Relaxed point defects in GaAlSb2 (P-4m2)

Each is one defect in a periodic cell, named by the atoms that it adds and removes. Nearby atoms may have rearranged, and its site needn't be the most stable one. Unless it was free, the lattice is the bulk crystal's, which may come from another functional.

One interstitial H atom (Al12Ga12HSb24, charge +1), loosely relaxed in r2SCAN+rVV10:
49
Lattice="-4.3378 -8.6755 -6.1286 4.3378 -8.6755 6.1286 -8.6755 4.3378 6.1286" pbc="T T T"
Al -6.603 -6.476 -2.975
Sb -2.192 -13.02 -1.537
Sb -6.495 -8.678 -1.517
Sb -2.171 -8.691 -1.513
Sb -6.526 -4.298 -1.478
Sb -2.162 -4.312 -1.491
Ga -4.348 -13 0.001
Ga -4.335 -8.675 0.017
Ga -4.339 -4.347 0.024
Ga -8.688 -4.342 0.054
H -0.078 -16.309 0.793
Sb -4.338 -10.845 1.527
Sb -0.018 -10.814 1.513
Sb -8.662 -6.528 1.52
Sb -4.328 -6.514 1.531
Sb 0 -6.514 1.524
Sb -8.674 -2.156 1.525
Sb -4.344 -2.175 1.526
Sb 0.009 -2.236 1.568
Sb -0.009 -14.859 1.749
Al -6.521 -10.83 3.044
Al -2.177 -10.835 3.073
Al -10.81 -6.506 3.07
Al -6.499 -6.51 3.066
Al -2.162 -6.498 3.071
Al -10.764 -2.159 3.147
Al -6.507 -2.179 3.072
Al -2.19 -2.16 3.071
Sb 2.103 -8.69 4.546
Sb -6.448 -13.023 4.552
Sb -6.496 -8.681 4.598
Sb -2.171 -8.668 4.601
Sb -6.506 -4.347 4.601
Sb -2.168 -4.329 4.599
Sb -6.505 -0.005 4.595
Ga -8.679 3.945 5.853
Ga -4.334 -8.667 6.129
Ga -0.018 -8.695 6.142
Ga -8.687 -8.577 6.064
Ga -8.667 -4.319 6.125
Ga -4.336 -4.344 6.121
Ga -8.655 -0.028 6.138
Ga -4.34 -0.009 6.116
Sb -4.34 -6.506 7.643
Sb 0.008 -6.51 7.622
Sb -4.339 -2.175 7.632
Al -6.52 -6.535 9.158
Al -2.157 -6.536 9.162
Al -6.496 -2.158 9.171

One interstitial H atom (Al12Ga12HSb24, charge -1), loosely relaxed in r2SCAN+rVV10:
49
Lattice="-4.3378 -8.6755 -6.1286 4.3378 -8.6755 6.1286 -8.6755 4.3378 6.1286" pbc="T T T"
Al -6.521 -6.519 -3.066
Sb -2.186 -12.795 -1.681
Sb -2.182 -4.554 -1.681
Sb -6.468 -4.342 -1.558
Sb -6.528 -8.684 -1.505
Sb -2.212 -8.674 -1.236
Ga -0.098 -12.987 -0.057
Ga -4.272 -4.36 -0.052
Ga -0.089 -4.372 -0.063
Ga -4.274 -13.006 -0.048
Ga -8.612 -4.332 -0.022
Ga -4.438 -8.683 0.144
Ga 0.026 -8.669 0.134
Sb -0.08 -15.178 1.457
Sb -8.643 -6.491 1.502
Sb -8.646 -2.176 1.508
Sb -4.339 -2.196 1.509
Sb -0.085 -2.204 1.476
Sb -4.383 -10.894 1.576
Sb 0.013 -10.879 1.553
Sb -4.375 -6.471 1.576
Sb 0 -6.466 1.568
H -10.875 -4.342 2.005
Al -10.883 -5.962 2.818
Al -10.885 -2.681 2.838
Al -6.538 -10.881 3.123
Al 2.151 -10.927 3.13
Al -2.175 -10.838 3.065
Al -6.535 -6.495 3.116
Al -2.186 -6.499 3.09
Al 2.15 -6.424 3.134
Al -6.5 -2.17 3.069
Al -2.194 -2.187 3.085
Sb -6.531 -8.683 4.628
Sb -2.196 -8.677 4.619
Sb 2.11 -8.679 4.554
Sb -6.547 -4.321 4.64
Sb -2.188 -4.341 4.643
Sb -6.523 0.001 4.607
Sb -6.53 -13.033 4.672
Ga -0.015 -8.681 6.141
Ga 4.238 -8.694 6.121
Ga -4.363 -8.659 6.16
Ga -4.368 -4.335 6.164
Ga -4.366 -0.016 6.154
Sb -0.009 -6.496 7.639
Sb -4.362 -6.5 7.689
Sb -4.364 -2.174 7.693
Al -2.169 -6.488 9.206

One interstitial H atom (Al12Ga12HSb24, atomic moments summing to 0.5 μB), loosely relaxed in r2SCAN+rVV10:
49
Lattice="-4.3378 -8.6755 -6.1286 4.3378 -8.6755 6.1286 -8.6755 4.3378 6.1286" pbc="T T T"
Al -6.596 -6.469 -2.982
Al -2.115 -6.458 -2.965
Sb -2.194 -13.033 -1.545
Sb -6.499 -8.686 -1.532
Sb -2.162 -8.681 -1.527
Sb -6.553 -4.308 -1.461
Sb -2.136 -4.297 -1.465
Ga -4.33 -8.681 0.002
Ga -4.34 -4.343 0.009
Ga 0.022 -4.345 0.04
Ga -8.714 -4.33 0.052
H 0.01 -16.302 0.761
Sb -4.338 -10.852 1.52
Sb -0.019 -10.806 1.488
Sb -8.677 -6.527 1.524
Sb -4.333 -6.513 1.523
Sb 0.003 -6.509 1.523
Sb -8.702 -2.152 1.539
Sb -4.346 -2.18 1.528
Sb 0.01 -2.212 1.54
Sb -0.014 -14.685 1.859
Al -6.515 -10.867 3.051
Al -2.169 -10.862 3.063
Al -10.838 -6.514 3.07
Al -6.504 -6.521 3.059
Al -2.164 -6.515 3.068
Al -6.517 -2.178 3.065
Al -2.173 -2.175 3.057
Sb -6.464 -13.062 4.541
Sb 2.139 -8.73 4.537
Sb -6.508 -8.697 4.585
Sb -2.167 -8.692 4.594
Sb -6.507 -4.351 4.591
Sb -2.168 -4.342 4.596
Sb -6.514 -0.014 4.602
Ga -8.67 4.095 5.952
Ga -4.341 -8.683 6.115
Ga 0.014 -8.713 6.111
Ga -8.696 -8.583 6.065
Ga -4.338 -4.352 6.121
Ga -8.666 -4.303 6.129
Ga -0.007 -4.343 6.132
Ga -4.34 -0.014 6.117
Sb -4.341 -6.524 7.635
Sb 0.011 -6.54 7.613
Sb -4.341 -2.183 7.637
Al -6.529 -6.549 9.147
Al -2.152 -6.552 9.153
Al -6.503 -2.193 9.183

Sn in place of one Sb atom (Al24Ga24Sb47Sn, charge -1), relaxed in r2SCAN+rVV10:
96
Lattice="8.6755 0 -12.2572 4.3378 13.0133 -6.1286 8.6755 4.3378 12.2572" pbc="T T T"
Al 10.863 10.852 -15.323
Sb 10.841 8.678 -13.79
Sb 10.825 13.019 -13.779
Sb 15.193 13.016 -13.787
Ga 8.686 8.676 -12.25
Ga 13.01 8.674 -12.264
Ga 13.012 13.013 -12.279
Ga 8.674 0.066 -12.211
Ga 8.674 4.272 -12.212
Ga 8.681 13.005 -12.243
Sb 8.674 6.502 -10.759
Sn 8.674 2.174 -10.699
Sb 12.999 6.506 -10.742
Sb 8.67 10.842 -10.729
Sb 13.012 10.851 -10.741
Sb 17.355 15.179 -10.745
Al 6.527 2.162 -9.213
Al 10.825 2.166 -9.216
Al 6.523 6.493 -9.197
Al 10.826 6.497 -9.2
Al 6.514 10.845 -9.187
Al 10.842 10.843 -9.197
Al 15.182 10.841 -9.2
Sb 6.49 4.326 -7.655
Sb 10.854 4.33 -7.656
Sb 6.501 8.669 -7.661
Sb 10.841 8.672 -7.658
Sb 15.181 8.675 -7.65
Sb 10.836 13.018 -7.657
Sb 15.185 13.014 -7.656
Sb 6.486 13.006 -7.65
Ga 4.347 4.342 -6.115
Ga 8.673 4.342 -6.149
Ga 13.006 4.347 -6.124
Ga 4.346 8.675 -6.12
Ga 8.671 8.677 -6.134
Ga 13.008 8.67 -6.13
Ga 8.661 13.023 -6.135
Ga 13.008 13.018 -6.14
Ga 17.358 13.015 -6.131
Sb 4.328 2.17 -4.606
Sb 8.674 2.174 -4.62
Sb 4.337 6.515 -4.604
Sb 8.675 6.51 -4.609
Sb 13.027 6.513 -4.593
Sb 4.335 10.856 -4.629
Sb 8.672 10.852 -4.608
Sb 13.012 10.853 -4.618
Sb 17.352 10.851 -4.603
Sb 13.032 15.188 -4.606
Sb 17.366 15.191 -4.61
Al 6.504 2.167 -3.077
Al 10.843 2.166 -3.079
Al 2.178 6.503 -3.065
Al 6.506 6.504 -3.068
Al 10.845 6.504 -3.069
Al 6.493 10.848 -3.075
Al 10.844 10.843 -3.071
Al 15.175 10.837 -3.069
Al 10.856 15.181 -3.075
Al 15.2 15.182 -3.065
Al 2.175 2.169 -3.046
Al 15.187 6.506 -3.043
Sb 6.502 4.335 -1.528
Sb 10.851 4.333 -1.528
Sb 15.203 4.326 -1.523
Sb 2.147 4.351 -1.523
Sb 6.506 8.679 -1.529
Sb 10.849 8.677 -1.523
Sb 15.2 8.687 -1.522
Sb 10.847 13.014 -1.522
Sb 15.194 13.011 -1.526
Ga 4.322 4.328 -0.011
Ga 8.676 4.336 -0.01
Ga 13.029 4.348 -0.009
Ga 8.675 8.671 -0.006
Ga 13.028 8.665 -0.006
Ga 8.669 13 -0.002
Ga 13.022 13.007 -0.003
Sb 4.347 2.174 1.532
Sb 8.658 6.506 1.523
Sb 13.004 6.51 1.535
Sb 8.687 10.838 1.53
Sb 13.02 10.841 1.524
Sb 13.016 15.179 1.527
Al 6.489 6.502 3.061
Al 10.833 6.5 3.056
Al 10.854 10.831 3.072
Al 10.84 15.181 3.063
Sb 6.507 4.334 4.612
Sb 10.851 4.339 4.613
Sb 10.852 8.663 4.614
Sb 10.855 13.011 4.604
Ga 8.679 4.338 6.135
Ga 8.678 8.672 6.133
Sb 8.679 6.509 7.664

Sn in place of one Sb atom (Al24Ga24Sb47Sn, charge +1), relaxed in r2SCAN+rVV10:
96
Lattice="8.6755 0 -12.2572 4.3378 13.0133 -6.1286 8.6755 4.3378 12.2572" pbc="T T T"
Al 10.83 6.506 -15.3
Al 10.855 10.856 -15.325
Sb 10.849 8.673 -13.767
Sb 10.859 13.028 -13.794
Sb 15.203 13.017 -13.767
Ga 13.016 13.028 -12.262
Ga 8.662 0.065 -12.218
Ga 13.012 8.682 -12.245
Sn 8.704 2.155 -10.699
Sb 8.675 6.511 -10.737
Sb 13.01 6.505 -10.725
Sb 8.685 10.85 -10.734
Sb 13.018 10.854 -10.732
Sb 17.351 15.18 -10.728
Al 10.84 2.184 -9.19
Al 6.502 6.514 -9.186
Al 10.832 6.506 -9.187
Al 6.506 10.845 -9.184
Al 10.844 10.848 -9.183
Al 15.181 10.845 -9.184
Al 15.181 15.179 -9.184
Sb 6.497 4.337 -7.64
Sb 10.863 4.339 -7.635
Sb 6.509 8.67 -7.635
Sb 10.844 8.673 -7.644
Sb 15.182 8.675 -7.643
Sb 6.507 12.993 -7.637
Sb 10.844 13.013 -7.638
Sb 15.185 13.009 -7.639
Ga 4.323 4.341 -6.107
Ga 8.674 4.339 -6.131
Ga 13.011 4.349 -6.106
Ga 4.327 8.676 -6.108
Ga 8.673 8.678 -6.114
Ga 13.008 8.674 -6.119
Ga 8.666 13.024 -6.112
Ga 13.011 13.017 -6.12
Ga 17.348 13.013 -6.116
Sb 4.342 2.165 -4.595
Sb 8.678 2.174 -4.598
Sb 4.337 6.496 -4.584
Sb 8.677 6.503 -4.598
Sb 13.019 6.514 -4.586
Sb 4.35 10.843 -4.615
Sb 8.677 10.847 -4.596
Sb 13.005 10.846 -4.603
Sb 17.351 10.837 -4.59
Sb 13.028 15.181 -4.594
Sb 17.361 15.179 -4.597
Al 6.505 2.168 -3.051
Al 10.84 6.505 -3.053
Al 10.838 10.848 -3.055
Al 6.498 10.856 -3.057
Al 15.165 10.85 -3.063
Al 15.19 15.185 -3.058
Al 2.16 2.161 -3.042
Al 6.506 6.51 -3.048
Al 15.175 6.501 -3.043
Al 10.862 15.184 -3.049
Sb 2.152 4.318 -1.49
Sb 6.506 4.333 -1.507
Sb 10.847 4.331 -1.513
Sb 15.196 4.315 -1.518
Sb 6.509 8.679 -1.509
Sb 10.838 8.674 -1.515
Sb 15.182 8.675 -1.516
Sb 10.849 13.009 -1.509
Sb 15.181 13.007 -1.512
Ga 4.328 4.335 0.015
Ga 8.676 4.338 0.009
Ga 13.018 4.342 -0.003
Ga 8.672 8.682 0.012
Ga 13 8.677 0.001
Ga 17.307 8.663 0.045
Ga 8.675 13.009 0.015
Ga 13.007 13.015 0.012
Ga 17.343 13.032 0.003
Sb 4.365 2.169 1.548
Sb 8.664 6.506 1.53
Sb 12.993 6.502 1.527
Sb 8.684 10.842 1.539
Sb 13.016 10.838 1.53
Sb 13.018 15.179 1.533
Al 15.166 6.546 3.038
Al 6.497 6.508 3.074
Al 10.822 6.511 3.071
Al 10.845 10.841 3.078
Al 10.835 15.176 3.07
Sb 6.507 4.339 4.62
Sb 10.845 4.335 4.613
Sb 10.846 8.67 4.618
Sb 10.847 13.004 4.621
Ga 8.669 4.34 6.143
Ga 13.01 4.351 6.126
Ga 8.667 8.672 6.143
Sb 8.678 6.504 7.667

Sn in place of one Sb atom (Al24Ga24Sb47Sn, atomic moments summing to 0.6 μB), relaxed in r2SCAN+rVV10:
96
Lattice="8.6755 0 -12.2572 4.3378 13.0133 -6.1286 8.6755 4.3378 12.2572" pbc="T T T"
Al 10.837 6.505 -15.313
Al 10.857 10.854 -15.326
Sb 10.847 8.675 -13.779
Sb 10.846 13.024 -13.785
Sb 15.199 13.016 -13.778
Ga 8.677 8.682 -12.252
Ga 13.014 8.679 -12.255
Ga 13.019 13.019 -12.269
Ga 8.672 0.064 -12.22
Ga 8.654 4.298 -12.222
Sn 8.692 2.165 -10.702
Sb 8.676 6.505 -10.748
Sb 13.001 6.509 -10.733
Sb 8.679 10.844 -10.732
Sb 13.014 10.853 -10.735
Sb 17.352 15.181 -10.74
Al 10.833 2.172 -9.205
Al 6.511 6.5 -9.192
Al 10.829 6.502 -9.19
Al 6.509 10.846 -9.188
Al 10.843 10.846 -9.188
Al 15.182 10.843 -9.193
Sb 10.842 8.675 -7.651
Sb 15.181 13.014 -7.652
Sb 6.496 4.328 -7.648
Sb 10.86 4.332 -7.649
Sb 6.505 8.67 -7.65
Sb 15.179 8.675 -7.649
Sb 6.498 13.003 -7.644
Sb 10.838 13.016 -7.648
Ga 4.339 0.001 -6.122
Ga 4.336 4.343 -6.114
Ga 8.677 4.342 -6.143
Ga 13.006 4.349 -6.116
Ga 4.338 8.672 -6.114
Ga 8.672 8.677 -6.125
Ga 13.007 8.671 -6.125
Ga 8.665 13.021 -6.121
Ga 13.009 13.017 -6.131
Ga 17.352 13.015 -6.13
Sb 4.337 2.169 -4.604
Sb 8.674 2.176 -4.613
Sb 4.336 6.503 -4.59
Sb 8.676 6.506 -4.605
Sb 13.021 6.514 -4.592
Sb 4.342 10.848 -4.624
Sb 8.675 10.847 -4.601
Sb 13.008 10.849 -4.613
Sb 17.347 10.845 -4.602
Sb 13.028 15.185 -4.602
Sb 17.361 15.185 -4.607
Al 2.166 2.164 -3.052
Al 6.506 2.167 -3.066
Al 10.842 2.167 -3.071
Al 6.508 6.51 -3.059
Al 10.844 6.505 -3.063
Al 10.843 10.846 -3.064
Al 15.169 10.843 -3.068
Al 6.496 10.854 -3.067
Al 15.193 15.184 -3.062
Al 15.178 6.501 -3.047
Sb 2.155 4.331 -1.506
Sb 6.506 4.336 -1.522
Sb 10.846 4.333 -1.523
Sb 15.201 4.321 -1.52
Sb 6.509 8.682 -1.522
Sb 10.844 8.675 -1.522
Sb 15.188 8.678 -1.522
Sb 10.842 13.015 -1.518
Sb 15.186 13.008 -1.52
Ga 4.332 4.335 0.003
Ga 8.676 4.337 -0.001
Ga 13.022 4.343 -0.008
Ga 8.675 8.677 0.002
Ga 13.013 8.672 -0.002
Ga 8.671 13.005 0.008
Ga 13.012 13.011 0
Sb 4.352 2.173 1.536
Sb 8.658 6.507 1.523
Sb 12.997 6.505 1.527
Sb 8.685 10.84 1.533
Sb 13.016 10.843 1.525
Sb 13.014 15.179 1.529
Al 15.182 6.521 3.037
Al 6.519 2.171 3.064
Al 6.492 6.504 3.067
Al 10.825 6.505 3.062
Al 10.848 10.837 3.074
Al 10.835 15.181 3.064
Sb 6.502 4.336 4.616
Sb 10.848 4.338 4.614
Sb 10.849 8.666 4.614
Sb 10.853 13.011 4.609
Ga 8.672 4.337 6.136
Ga 8.671 8.672 6.133
Sb 8.675 6.506 7.661

One interstitial Be atom (Al24BeGa24Sb48, charge +2), relaxed in r2SCAN+rVV10:
97
Lattice="8.6755 0 -12.2572 4.3378 13.0133 -6.1286 8.6755 4.3378 12.2572" pbc="T T T"
Be 13.785 13.018 -15.908
Sb 10.833 8.667 -13.763
Sb 15.142 13.013 -13.764
Sb 10.784 13.015 -13.747
Ga 12.986 8.675 -12.233
Ga 12.931 13.016 -12.213
Sb 8.638 2.184 -10.723
Sb 8.669 6.52 -10.711
Sb 13.009 6.508 -10.723
Sb 8.667 10.842 -10.725
Sb 13.004 10.845 -10.719
Sb 17.325 15.196 -10.736
Al 10.893 2.242 -9.184
Al 10.845 6.51 -9.19
Al 10.83 10.839 -9.184
Al 15.172 10.849 -9.179
Al 15.169 15.17 -9.177
Sb 6.535 8.677 -7.662
Sb 6.529 13.009 -7.67
Sb 6.492 4.348 -7.635
Sb 10.817 4.366 -7.613
Sb 10.852 8.674 -7.643
Sb 15.178 8.677 -7.649
Sb 10.848 13.011 -7.646
Sb 15.174 13.012 -7.634
Ga 8.645 4.34 -6.105
Ga 13.019 4.345 -6.129
Ga 8.688 8.663 -6.129
Ga 13.019 8.67 -6.124
Ga 8.684 13.012 -6.134
Ga 13.01 13.009 -6.109
Ga 17.335 13.007 -6.109
Sb 4.326 2.187 -4.597
Sb 8.662 2.18 -4.587
Sb 4.332 6.51 -4.583
Sb 8.673 6.516 -4.595
Sb 13.007 6.509 -4.599
Sb 4.311 10.833 -4.59
Sb 8.687 10.847 -4.616
Sb 13.016 10.835 -4.598
Sb 17.341 10.841 -4.598
Sb 13.015 15.19 -4.604
Sb 17.335 15.183 -4.597
Al 6.488 2.166 -3.053
Al 6.51 6.498 -3.062
Al 10.844 6.502 -3.058
Al 15.18 6.508 -3.072
Al 10.852 10.822 -3.063
Al 15.181 10.837 -3.054
Al 19.499 10.852 -3.063
Al 6.56 10.767 -3.049
Al 15.17 15.178 -3.049
Al 19.462 15.183 -3.018
Sb 10.873 13.012 -1.554
Sb 2.196 4.334 -1.532
Sb 6.512 4.338 -1.517
Sb 10.835 4.336 -1.521
Sb 15.119 4.332 -1.535
Sb 6.486 8.646 -1.483
Sb 10.839 8.67 -1.513
Sb 15.161 8.662 -1.507
Sb 15.167 13.006 -1.519
Ga 17.372 8.766 -0.071
Ga 8.674 4.34 0.008
Ga 12.978 4.336 0.024
Ga 4.35 4.352 0.001
Ga 8.681 8.67 0.012
Ga 12.998 8.68 0.019
Ga 8.779 13.017 0.023
Ga 13.014 13.013 0.014
Ga 17.328 13.014 -0.004
Sb 4.35 2.174 1.511
Sb 8.671 6.509 1.531
Sb 12.993 6.512 1.531
Sb 8.656 10.85 1.524
Sb 13.002 10.854 1.53
Sb 13.002 15.19 1.521
Al 10.84 15.165 3.05
Al 15.168 15.171 3.049
Al 6.516 2.183 3.064
Al 6.506 6.508 3.069
Al 10.83 6.511 3.077
Al 15.119 6.504 3.111
Al 15.163 10.833 3.065
Al 10.84 10.852 3.067
Sb 6.5 4.342 4.61
Sb 10.823 4.342 4.607
Sb 10.821 8.687 4.606
Sb 10.822 13.025 4.619
Ga 8.665 4.34 6.13
Ga 8.664 8.674 6.133
Ga 12.984 8.684 6.121
Ga 13.036 12.926 6.055
Ga 12.95 4.339 6.162
Sb 8.667 6.509 7.653
Al 10.83 6.509 9.18
Ga 8.657 4.333 12.141

One interstitial Be atom (Al24BeGa24Sb48), relaxed in r2SCAN+rVV10:
97
Lattice="8.6755 0 -12.2572 4.3378 13.0133 -6.1286 8.6755 4.3378 12.2572" pbc="T T T"
Be 12.997 13.014 -15.338
Sb 10.841 8.665 -13.773
Sb 10.843 13.012 -13.773
Sb 15.156 13.015 -13.78
Ga 13.012 8.666 -12.254
Ga 13.001 13.016 -12.184
Sb 8.674 2.162 -10.733
Sb 8.676 6.516 -10.721
Sb 13.013 6.508 -10.722
Sb 8.68 10.808 -10.712
Sb 13.013 10.824 -10.707
Sb 17.345 15.196 -10.722
Al 10.854 2.188 -9.19
Al 10.837 6.511 -9.191
Al 10.836 10.833 -9.176
Al 15.19 10.836 -9.173
Al 15.191 15.185 -9.176
Sb 6.504 4.345 -7.651
Sb 6.526 8.685 -7.669
Sb 6.53 13.012 -7.679
Sb 10.848 13.012 -7.652
Sb 10.846 4.349 -7.645
Sb 10.836 8.673 -7.643
Sb 15.181 8.671 -7.641
Sb 15.18 13.014 -7.646
Ga 8.674 4.345 -6.13
Ga 13.021 4.337 -6.122
Ga 8.674 8.67 -6.124
Ga 13.008 8.671 -6.124
Ga 8.681 13.011 -6.134
Ga 13.014 13.007 -6.123
Ga 17.348 13.005 -6.13
Sb 4.332 2.197 -4.582
Sb 8.673 2.199 -4.577
Sb 4.33 6.5 -4.578
Sb 8.677 6.51 -4.595
Sb 13.007 6.51 -4.602
Sb 4.334 10.849 -4.605
Sb 8.682 10.849 -4.604
Sb 13.006 10.846 -4.603
Sb 17.342 10.845 -4.604
Sb 13.015 15.181 -4.6
Sb 17.343 15.181 -4.607
Al 6.492 2.172 -3.051
Al 6.504 6.503 -3.06
Al 10.849 6.504 -3.061
Al 15.171 6.514 -3.078
Al 6.514 10.825 -3.059
Al 10.85 10.843 -3.058
Al 15.172 10.841 -3.069
Al 10.851 15.179 -3.062
Al 15.175 15.181 -3.056
Al 19.504 15.159 -3.06
Sb 15.152 4.339 -1.556
Sb 2.193 4.334 -1.542
Sb 6.506 4.343 -1.52
Sb 10.842 4.344 -1.514
Sb 6.509 8.67 -1.511
Sb 10.84 8.674 -1.522
Sb 15.161 8.678 -1.535
Sb 10.847 13.016 -1.525
Sb 15.171 13.008 -1.526
Ga 4.342 4.343 -0.001
Ga 8.673 4.333 0.008
Ga 13.011 4.336 0.001
Ga 8.68 8.666 0.012
Ga 13.007 8.68 -0.002
Ga 17.355 8.701 -0.041
Ga 8.697 13.001 0.034
Ga 13.011 13.009 0.003
Ga 17.337 12.998 -0.003
Ga 17.311 17.34 0.051
Sb 4.339 2.172 1.521
Sb 8.674 6.504 1.532
Sb 13.005 6.511 1.521
Sb 8.673 10.827 1.55
Sb 13.009 10.847 1.526
Sb 13.009 15.184 1.518
Al 10.838 15.174 3.049
Al 15.181 15.17 3.047
Al 6.511 6.507 3.07
Al 10.836 6.507 3.068
Al 15.168 6.518 3.069
Al 10.844 10.839 3.066
Al 15.185 10.847 3.057
Sb 6.507 4.339 4.605
Sb 10.833 4.344 4.602
Sb 10.843 8.677 4.606
Sb 10.827 13.018 4.595
Ga 8.671 4.337 6.129
Ga 8.676 8.674 6.129
Ga 13.007 8.675 6.132
Ga 13.017 12.975 6.1
Sb 8.668 6.509 7.65
Al 10.838 6.511 9.18
Al 10.837 10.836 9.19
Ga 8.669 4.332 12.189

One interstitial Be atom (Al24BeGa24Sb48, charge +1, atomic moments summing to 0.5 μB), relaxed in r2SCAN+rVV10:
97
Lattice="8.6755 0 -12.2572 4.3378 13.0133 -6.1286 8.6755 4.3378 12.2572" pbc="T T T"
Be 13.001 13.013 -15.338
Sb 10.843 8.661 -13.77
Sb 10.848 13.013 -13.775
Sb 15.162 13.013 -13.778
Ga 13.011 8.667 -12.254
Ga 13.005 13.015 -12.184
Sb 8.675 2.162 -10.737
Sb 8.678 6.519 -10.722
Sb 13.016 6.508 -10.728
Sb 8.681 10.824 -10.724
Sb 13.013 10.825 -10.714
Sb 17.344 15.202 -10.727
Al 10.868 2.189 -9.196
Al 10.847 6.511 -9.193
Al 10.841 10.835 -9.18
Al 15.187 10.84 -9.176
Al 15.187 15.18 -9.178
Sb 10.84 4.346 -7.65
Sb 6.523 8.679 -7.66
Sb 6.53 13.011 -7.674
Sb 10.846 13.012 -7.652
Sb 6.509 4.35 -7.645
Sb 10.845 8.673 -7.643
Sb 15.182 8.672 -7.644
Sb 15.182 13.013 -7.642
Ga 8.677 4.346 -6.129
Ga 13.018 4.341 -6.134
Ga 8.679 8.671 -6.126
Ga 13.014 8.672 -6.124
Ga 8.681 13.012 -6.135
Ga 13.012 13.011 -6.125
Ga 17.35 13.006 -6.124
Sb 4.34 2.188 -4.592
Sb 8.675 2.198 -4.585
Sb 4.338 6.5 -4.589
Sb 8.674 6.512 -4.6
Sb 13.01 6.508 -4.604
Sb 4.336 10.847 -4.607
Sb 13.01 10.847 -4.605
Sb 17.35 10.844 -4.602
Sb 8.685 10.851 -4.611
Sb 13.015 15.183 -4.602
Sb 17.343 15.185 -4.608
Al 6.501 2.169 -3.052
Al 6.51 6.5 -3.061
Al 10.847 6.504 -3.063
Al 15.18 6.507 -3.078
Al 6.53 10.816 -3.064
Al 10.849 10.835 -3.061
Al 15.178 10.843 -3.07
Al 10.851 15.182 -3.061
Al 15.178 15.175 -3.059
Al 19.497 15.15 -3.06
Sb 2.184 4.333 -1.532
Sb 6.51 4.339 -1.516
Sb 10.841 4.342 -1.517
Sb 15.157 4.338 -1.542
Sb 6.503 8.668 -1.513
Sb 10.843 8.672 -1.518
Sb 15.163 8.673 -1.534
Sb 10.85 13.012 -1.529
Sb 15.177 13.007 -1.523
Ga 4.342 4.342 -0.001
Ga 8.676 4.335 0.007
Ga 13.007 4.335 0
Ga 8.678 8.667 0.003
Ga 13.01 8.679 0.002
Ga 17.347 8.727 -0.049
Ga 8.724 13.009 0.043
Ga 13.014 13.01 0.001
Ga 17.339 13.005 -0.006
Sb 4.347 2.17 1.515
Sb 8.677 6.508 1.529
Sb 13.008 6.508 1.519
Sb 8.672 10.831 1.538
Sb 13.012 10.85 1.524
Sb 13.014 15.184 1.518
Al 6.512 6.507 3.067
Al 10.843 6.512 3.067
Al 15.162 6.53 3.067
Al 10.848 10.84 3.064
Al 15.18 10.844 3.057
Al 10.846 15.176 3.051
Al 15.18 15.172 3.051
Sb 6.509 4.339 4.606
Sb 10.833 4.341 4.595
Sb 10.844 8.679 4.608
Sb 10.828 13.018 4.598
Ga 8.674 4.336 6.129
Ga 8.677 8.674 6.13
Ga 13.009 8.674 6.124
Ga 13.015 12.951 6.084
Ga 12.953 4.331 6.174
Sb 8.676 6.509 7.65
Al 10.84 6.507 9.182
Al 10.84 10.837 9.189
Ga 8.674 4.329 12.185

One interstitial Cl atom (Al12ClGa12Sb24, atomic moments summing to 0.5 μB), loosely relaxed in r2SCAN+rVV10:
49
Lattice="-4.3378 -8.6755 -6.1286 4.3378 -8.6755 6.1286 -8.6755 4.3378 6.1286" pbc="T T T"
Al -6.48 -6.476 -3.068
Al -2.175 -10.837 -3.028
Sb -2.177 -12.988 -1.485
Sb -6.52 -8.637 -1.518
Sb -2.137 -8.633 -1.545
Sb -6.525 -4.327 -1.511
Sb -2.149 -4.322 -1.514
Sb -10.863 -5.363 -0.873
Ga -4.309 -8.614 -0.05
Ga -4.362 -12.983 0.009
Ga -8.69 -8.655 0.009
Ga -0.017 -8.688 0.049
Ga -4.327 -4.29 -0.017
Ga -0.002 -4.36 0.052
Ga -8.587 -4.482 0.154
Ga -0.106 -0.135 0.179
Sb 0.026 -15.185 1.509
Sb -4.304 -10.768 1.469
Sb -4.301 -6.452 1.493
Sb -8.681 -2.181 1.487
Sb -4.351 -2.131 1.516
Sb -0.016 -10.86 1.566
Sb 0.015 -6.523 1.565
Sb -8.591 -6.607 1.698
Sb -0.109 -2.289 1.707
Al -6.495 -10.234 2.824
Al -6.526 -2.114 3.037
Al -2.198 -10.82 3.098
Al 2.161 -10.831 3.103
Al -2.168 -6.484 3.076
Al 2.187 -6.477 3.111
Al -6.401 -6.238 3.089
Al -10.821 -2.134 3.054
Al -2.278 -2.192 3.18
Sb 2.195 -8.665 4.622
Sb -2.18 -8.647 4.61
Sb -6.477 -8.293 4.626
Sb -6.521 0.012 4.606
Cl -6.436 -11.397 4.661
Sb -2.223 -4.361 4.667
Sb -6.515 -4.17 4.671
Ga -8.656 -8.659 6.126
Ga -4.342 -8.67 6.121
Ga 0.007 -8.645 6.109
Ga -4.356 -4.351 6.192
Sb 0.034 -6.479 7.632
Sb -4.355 -2.144 7.647
Sb -4.379 -6.525 7.668
Al -2.17 -6.538 9.083
